Relaxed structures: C2/m Ga4GeO8(20-1) on Pnnm InS(010)

3 cells of Ga4GeO8(20-1) on 4 of InS(010), with [1-32] along [100]; the film is strained by +1.8% and +0.2% in the plane and −0.8% along its normal. The learned potential PET-MAD placed the film on the substrate, for up to three pairs of terminations. DFT then relaxed up to 6 Å on each side of the interface, with the rest of the substrate held and the rest of the film rigid, and the same atoms of each slab alone.

The interface (36 Ga, 9 Ge, 40 In, 72 O and 40 S atoms), relaxed in r2SCAN+rVV10:
197
Lattice="0 8.9754 0 -7.9088 -4.4877 0 0 0 60.48" pbc="T T F"
S -5.947 -2.648 7.884
S -5.947 1.839 7.884
S -1.993 1.839 7.884
S -1.993 6.327 7.884
In -3.974 0.786 8.868
In -0.019 0.785 8.868
In -3.974 5.273 8.868
In -0.019 5.273 8.868
In -7.908 -0.563 11.295
In -3.953 -0.563 11.295
In -7.908 3.924 11.295
In -3.953 3.924 11.295
S -5.932 -2.159 11.631
S -5.932 2.329 11.631
S -1.977 2.329 11.631
S -1.977 6.816 11.631
S -3.954 0.085 13.727
S 0 0.085 13.727
S -3.954 4.572 13.727
S 0 4.572 13.727
In -5.932 -2.804 14.088
In -5.932 1.684 14.088
In -1.977 1.684 14.088
In -1.977 6.171 14.088
In -5.932 -1.684 16.638
In -5.932 2.804 16.638
In -1.977 2.804 16.638
In -1.977 7.292 16.638
S -3.954 -0.085 16.999
S -3.954 4.403 16.999
S 0 4.403 16.999
S 0 8.891 16.999
S -5.932 -2.328 19.077
S -5.932 2.159 19.077
S -1.977 2.159 19.077
S -1.977 6.647 19.077
In -3.954 0.56 19.438
In 0 0.56 19.438
In -3.954 5.048 19.438
In 0 5.048 19.438
In -3.954 -0.56 21.988
In -3.954 3.928 21.988
In 0 3.928 21.988
In 0 8.415 21.988
S -5.932 -2.159 22.349
S -5.932 2.328 22.349
S -1.977 2.328 22.349
S -1.977 6.816 22.349
S -3.954 0.085 24.427
S 0 0.085 24.427
S -3.954 4.572 24.427
S 0 4.572 24.427
In -5.932 -2.804 24.788
In -5.932 1.684 24.788
In -1.977 1.684 24.788
In -1.977 6.171 24.788
In -5.932 -1.684 27.338
In -5.932 2.804 27.338
In -1.977 2.804 27.338
In -1.977 7.292 27.338
S -3.954 -0.085 27.699
S -3.954 4.403 27.699
S 0 4.403 27.699
S 0 8.891 27.699
S -5.946 -2.286 29.816
S -5.933 2.127 29.768
S -1.98 2.195 29.757
S -1.981 6.623 29.812
In -3.962 0.496 30.089
In -0.027 5.005 30.119
In -3.988 5.07 30.122
In -0.032 0.592 30.179
In -4.135 3.511 32.393
In -3.472 -0.225 32.666
In -7.439 0.456 32.84
In -7.902 4.388 32.926
S -2.398 1.943 33.218
S -6.237 2.622 33.473
S -1.826 7.314 33.828
S -5.44 -0.606 34.034
O -6.827 -3.153 34.183
O -3.838 4.79 34.151
O -0.765 3.95 34.307
Ga -2.454 4.056 35.109
Ga -5.226 5.518 35.094
Ga -7.79 -1.919 35.161
O -0.718 1.242 36.195
O -3.278 2.74 36.195
O -5.929 4.198 36.235
O -4.409 -2.23 36.293
Ga -2.368 7.255 36.335
O -7.079 -0.688 36.434
Ga -5.04 -0.257 36.394
O -1.767 5.333 36.365
O -3.132 0.025 36.577
Ga -7.675 1.234 36.64
O -5.773 1.516 36.64
O -0.446 7.504 36.63
Ge -2.25 1.535 37.297
Ge -4.869 3.037 37.306
Ge -7.5 4.523 37.326
O -6.641 -2.976 38.007
O -1.386 3.014 38.035
O -4.018 4.506 38.037
Ga -7.403 -1.258 38.304
Ga -2.142 4.759 38.287
Ga -4.73 6.267 38.26
O -5.311 -0.766 38.368
O -1.174 0.341 38.443
O -3.818 1.831 38.433
O -2.7 6.738 38.355
O -6.439 3.348 38.475
O -0.073 5.233 38.467
Ga -1.936 -0.972 39.501
Ga -4.568 0.522 39.503
Ga -7.184 2.061 39.55
O -7.488 -1.409 40.204
O -2.216 4.575 40.204
O -4.852 6.071 40.204
O -3.272 -0.259 40.532
O -5.908 1.237 40.532
O -0.636 7.22 40.532
Ga -6.204 -2.208 41.223
Ga -0.931 3.775 41.223
Ga -3.567 5.271 41.223
O -6.986 -3.557 42.227
O -1.713 2.426 42.227
O -4.349 3.922 42.227
O -5.437 -0.934 42.356
O -0.164 5.049 42.356
O -2.8 6.545 42.356
Ga -3.403 -0.483 42.453
Ga -6.04 1.013 42.453
Ga -0.767 6.997 42.453
O -1.504 -0.227 42.747
O -4.141 1.268 42.747
O -6.777 2.764 42.747
Ge -0.63 1.269 43.377
Ge -3.267 2.765 43.377
Ge -5.903 4.261 43.377
O -7.665 -1.724 44.011
O -2.392 4.26 44.011
O -5.029 5.755 44.011
Ga -5.765 -1.469 44.303
Ga -0.493 4.514 44.303
Ga -3.129 6.01 44.303
O -3.733 -1.013 44.4
O -6.369 0.483 44.4
O -1.097 6.466 44.4
O -2.184 1.609 44.527
O -4.821 3.105 44.527
O -7.457 4.601 44.527
Ga -2.965 0.261 45.533
Ga -5.601 1.757 45.533
Ga -0.329 7.74 45.533
O -5.896 -1.689 46.224
O -0.623 4.294 46.224
O -3.259 5.79 46.224
O -1.679 -0.539 46.552
O -4.315 0.957 46.552
O -6.952 2.453 46.552
Ga -4.606 -2.486 47.233
Ga -7.242 -0.991 47.233
Ga -1.969 4.993 47.233
O -3.821 -1.171 48.323
O -6.457 0.324 48.323
O -1.185 6.308 48.323
O -0.052 2.253 48.383
O -2.688 3.748 48.383
O -5.325 5.244 48.383
Ga -1.743 -0.662 48.487
Ga -4.379 0.834 48.487
Ga -7.015 2.329 48.487
O -2.499 1.062 48.757
O -5.136 2.558 48.757
O -7.772 4.054 48.757
Ge -6.922 -3.455 49.55
Ge -1.65 2.529 49.55
Ge -4.286 4.024 49.55
Ga -4.106 -1.65 50.177
Ga -6.742 -0.154 50.177
Ga -1.47 5.829 50.177
O -6.035 -1.939 50.263
O -0.762 4.045 50.263
O -3.398 5.541 50.263
O -4.759 0.213 50.41
O -7.395 1.709 50.41
O -2.123 7.692 50.41
O -0.583 1.349 50.61
O -3.219 2.845 50.61
O -5.855 4.34 50.61
Ga -1.373 0.001 51.738
Ga -4.009 1.496 51.738
Ga -6.645 2.992 51.738
O -2.775 0.601 52.602
O -5.411 2.097 52.602
O -0.139 8.081 52.602

The strained slab of C2/m Ga4GeO8(20-1) alone (36 Ga, 9 Ge and 72 O atoms), relaxed in r2SCAN+rVV10:
117
Lattice="0 8.9754 0 -7.9088 -4.4877 0 0 0 32" pbc="T T F"
O -6.379 -2.531 6.785
O -1.107 3.453 6.784
O -3.743 4.949 6.785
Ga -7.784 -1.934 7.645
Ga -2.511 4.049 7.645
Ga -5.147 5.545 7.645
O -0.66 1.204 8.776
O -3.297 2.701 8.776
O -5.933 4.196 8.776
O -4.399 -2.154 8.975
O -7.035 -0.657 8.975
O -1.762 5.326 8.975
O -3.122 -0.002 9.132
O -5.758 1.493 9.131
O -0.486 7.477 9.131
Ga -5.05 -0.291 9.201
Ga -7.686 1.205 9.201
Ga -2.414 7.189 9.201
Ge -2.231 1.516 9.833
Ge -4.867 3.011 9.833
Ge -7.504 4.507 9.833
O -6.656 -3.001 10.629
O -1.383 2.983 10.63
O -4.02 4.478 10.629
Ga -7.413 -1.277 10.892
Ga -2.141 4.707 10.892
Ga -4.777 6.203 10.892
O -1.191 0.3 10.999
O -3.826 1.796 10.999
O -6.463 3.291 10.999
O -5.332 -0.766 11.057
O -0.06 5.217 11.057
O -2.696 6.714 11.057
Ga -1.91 -0.942 12.146
Ga -4.547 0.553 12.146
Ga -7.183 2.049 12.146
O -7.479 -1.403 12.826
O -2.206 4.581 12.826
O -4.842 6.077 12.826
O -3.262 -0.253 13.153
O -5.898 1.243 13.153
O -0.626 7.227 13.153
Ga -6.194 -2.202 13.845
Ga -0.921 3.782 13.845
Ga -3.557 5.277 13.845
O -6.976 -3.551 14.848
O -1.703 2.433 14.848
O -4.339 3.928 14.848
O -5.427 -0.928 14.978
O -0.154 5.056 14.978
O -2.791 6.551 14.978
Ga -3.393 -0.476 15.075
Ga -6.03 1.02 15.075
Ga -0.757 7.003 15.075
O -1.494 -0.221 15.368
O -4.131 1.275 15.368
O -6.767 2.77 15.368
Ge -0.62 1.275 15.998
Ge -3.257 2.771 15.998
Ge -5.893 4.267 15.998
O -7.655 -1.718 16.632
O -2.382 4.266 16.632
O -5.019 5.762 16.632
Ga -5.755 -1.463 16.925
Ga -0.483 4.52 16.925
Ga -3.119 6.016 16.925
O -3.723 -1.007 17.022
O -6.359 0.489 17.022
O -1.087 6.473 17.022
O -2.174 1.615 17.149
O -4.811 3.111 17.149
O -7.447 4.607 17.149
Ga -2.955 0.267 18.154
Ga -5.591 1.763 18.154
Ga -0.319 7.747 18.154
O -5.886 -1.683 18.846
O -0.613 4.301 18.846
O -3.249 5.796 18.846
O -1.669 -0.533 19.174
O -4.305 0.963 19.174
O -6.942 2.459 19.174
Ga -4.596 -2.48 19.854
Ga -7.232 -0.984 19.854
Ga -1.96 4.999 19.854
O -3.811 -1.165 20.945
O -6.447 0.331 20.945
O -1.175 6.314 20.945
O -0.042 2.259 21.005
O -2.678 3.755 21.005
O -5.315 5.251 21.005
Ga -1.733 -0.656 21.109
Ga -4.369 0.84 21.109
Ga -7.005 2.336 21.109
O -2.489 1.069 21.379
O -5.126 2.564 21.379
O -7.762 4.06 21.379
Ge -6.912 -3.449 22.172
Ge -1.64 2.535 22.172
Ge -4.276 4.031 22.172
Ga -4.096 -1.644 22.799
Ga -6.733 -0.148 22.799
Ga -1.46 5.836 22.799
O -6.025 -1.932 22.885
O -0.752 4.051 22.885
O -3.389 5.547 22.885
O -4.749 0.219 23.032
O -7.386 1.715 23.032
O -2.113 7.698 23.032
O -0.573 1.355 23.232
O -3.209 2.851 23.232
O -5.846 4.347 23.232
Ga -1.363 0.007 24.359
Ga -3.999 1.503 24.359
Ga -6.636 2.998 24.359
O -2.765 0.607 25.224
O -5.401 2.103 25.224
O -0.129 8.087 25.224
